Relaxed crystal structures

BaGaSiH (P3m1), relaxed in r2SCAN+rVV10:
{"group": "P3m1", "cell": {"a": 4.26, "c": 5.208}, "sites": [["Ba", "1a", 0, 0, 0], ["Ga", "1b", "1/3", "2/3", 0.4588], ["Si", "1c", "2/3", "1/3", 0.5429], ["H", "1b", "1/3", "2/3", 0.1271]]}

CaRuSiH (P4/nmm), relaxed in r2SCAN+rVV10:
{"group": "P4/nmm", "origin": 2, "cell": {"a": 4.137, "c": 7.569}, "sites": [["Ca", "2c", 0.25, 0.25, 0.6547], ["Ru", "2a", 0.75, 0.25, 0], ["Si", "2c", 0.25, 0.25, 0.1385], ["H", "2b", 0.75, 0.25, 0.5]]}

CaRu2Si2 (I4/mmm), relaxed in r2SCAN+rVV10:
{"group": "I4/mmm", "cell": {"a": 4.182, "c": 9.555}, "sites": [["Ca", "2a", 0, 0, 0], ["Ru", "4d", 0, 0.5, 0.25], ["Si", "4e", 0, 0, 0.3645]]}

KSiHS (P21/m), relaxed in r2SCAN+rVV10:
{"group": "P2_1/m", "cell": {"a": 4.917, "b": 4.081, "c": 8.727, "beta": 106.2}, "sites": [["K", "2e", 0.6416, 0.75, 0.3141], ["Si", "2e", 0.0994, 0.25, 0.0654], ["S", "2e", 0.1324, 0.25, 0.3105], ["H", "2e", 0.3946, 0.25, 0.0433]]}

RbSiHS (P21/m), relaxed in r2SCAN+rVV10:
{"group": "P2_1/m", "cell": {"a": 5.265, "b": 4.107, "c": 8.862, "beta": 106.96}, "sites": [["Rb", "2e", 0.6427, 0.75, 0.307], ["Si", "2e", 0.0947, 0.25, 0.0645], ["S", "2e", 0.1367, 0.25, 0.3069], ["H", "2e", 0.369, 0.25, 0.0397]]}

RbSiHS (P21/m), relaxed in r2SCAN:
{"group": "P2_1/m", "cell": {"a": 5.327, "b": 4.127, "c": 8.971, "beta": 107.08}, "sites": [["Rb", "2e", 0.6444, 0.75, 0.3089], ["Si", "2e", 0.0937, 0.25, 0.0636], ["S", "2e", 0.1362, 0.25, 0.3035], ["H", "2e", 0.3642, 0.25, 0.0391]]}

CsSiHS (P21/m), relaxed in r2SCAN+rVV10:
{"group": "P2_1/m", "cell": {"a": 5.694, "b": 4.126, "c": 9.096, "beta": 108.09}, "sites": [["Cs", "2e", 0.6426, 0.75, 0.3036], ["Si", "2e", 0.0893, 0.25, 0.0634], ["S", "2e", 0.1373, 0.25, 0.301], ["H", "2e", 0.3424, 0.25, 0.0386]]}

RbSiHSe (P21/m), relaxed in r2SCAN+rVV10:
{"group": "P2_1/m", "cell": {"a": 5.467, "b": 4.151, "c": 9.119, "beta": 106.86}, "sites": [["Rb", "2e", 0.6302, 0.75, 0.3004], ["Si", "2e", 0.0904, 0.25, 0.0613], ["Se", "2e", 0.1312, 0.25, 0.3126], ["H", "2e", 0.3549, 0.25, 0.0376]]}

CsSiHSe (P21/m), relaxed in r2SCAN+rVV10:
{"group": "P2_1/m", "cell": {"a": 5.909, "b": 4.164, "c": 9.33, "beta": 108.31}, "sites": [["Cs", "2e", 0.6316, 0.75, 0.2959], ["Si", "2e", 0.0855, 0.25, 0.0608], ["Se", "2e", 0.1345, 0.25, 0.3082], ["H", "2e", 0.3297, 0.25, 0.0375]]}

CsSiHSe (C2/m), relaxed in r2SCAN+rVV10:
{"group": "C2/m", "cell": {"a": 17.81, "b": 4.137, "c": 6.016, "beta": 109.84}, "sites": [["Cs", "4i", 0.908, 0, 0.641], ["Si", "4i", 0.282, 0, 0.0871], ["Se", "4i", 0.4124, 0, 0.1403], ["H", "4i", 0.2699, 0, 0.3263]]}

RbSiHSe (C2/m), relaxed in r2SCAN+rVV10:
{"group": "C2/m", "cell": {"a": 17.525, "b": 4.105, "c": 5.604, "beta": 108.84}, "sites": [["Rb", "4i", 0.9105, 0, 0.6431], ["Si", "4i", 0.2823, 0, 0.0924], ["Se", "4i", 0.4141, 0, 0.1398], ["H", "4i", 0.2703, 0, 0.3499]]}

KSiHSe (C2/m), relaxed in r2SCAN:
{"group": "C2/m", "cell": {"a": 17.628, "b": 4.086, "c": 5.331, "beta": 108.03}, "sites": [["K", "4i", 0.9145, 0, 0.6475], ["Si", "4i", 0.2821, 0, 0.0961], ["Se", "4i", 0.4129, 0, 0.138], ["H", "4i", 0.2713, 0, 0.3674]]}

KSiHS (C2/m), relaxed in r2SCAN+rVV10:
{"group": "C2/m", "cell": {"a": 16.769, "b": 3.999, "c": 5.105, "beta": 108.06}, "sites": [["K", "4i", 0.916, 0, 0.6553], ["Si", "4i", 0.2848, 0, 0.1014], ["S", "4i", 0.4133, 0, 0.1427], ["H", "4i", 0.273, 0, 0.3849]]}

KSiHS (Pnma), relaxed in r2SCAN+rVV10:
{"group": "Pnma", "cell": {"a": 5.097, "b": 4.001, "c": 15.958}, "sites": [["K", "4c", 0.4851, 0.75, 0.166], ["Si", "4c", 0.0661, 0.25, 0.0347], ["S", "4c", 0.9762, 0.25, 0.1632], ["H", "4c", 0.3619, 0.25, 0.023]]}

KSiHS (Pnma), relaxed in r2SCAN+rVV10:
{"group": "Pnma", "cell": {"a": 8.263, "b": 4.049, "c": 10.368}, "sites": [["K", "4c", 0.561, 0.75, 0.1729], ["Si", "4c", 0.0772, 0.25, 0.9987], ["S", "4c", 0.2682, 0.25, 0.1324], ["H", "4c", 0.1412, 0.25, 0.8627]]}
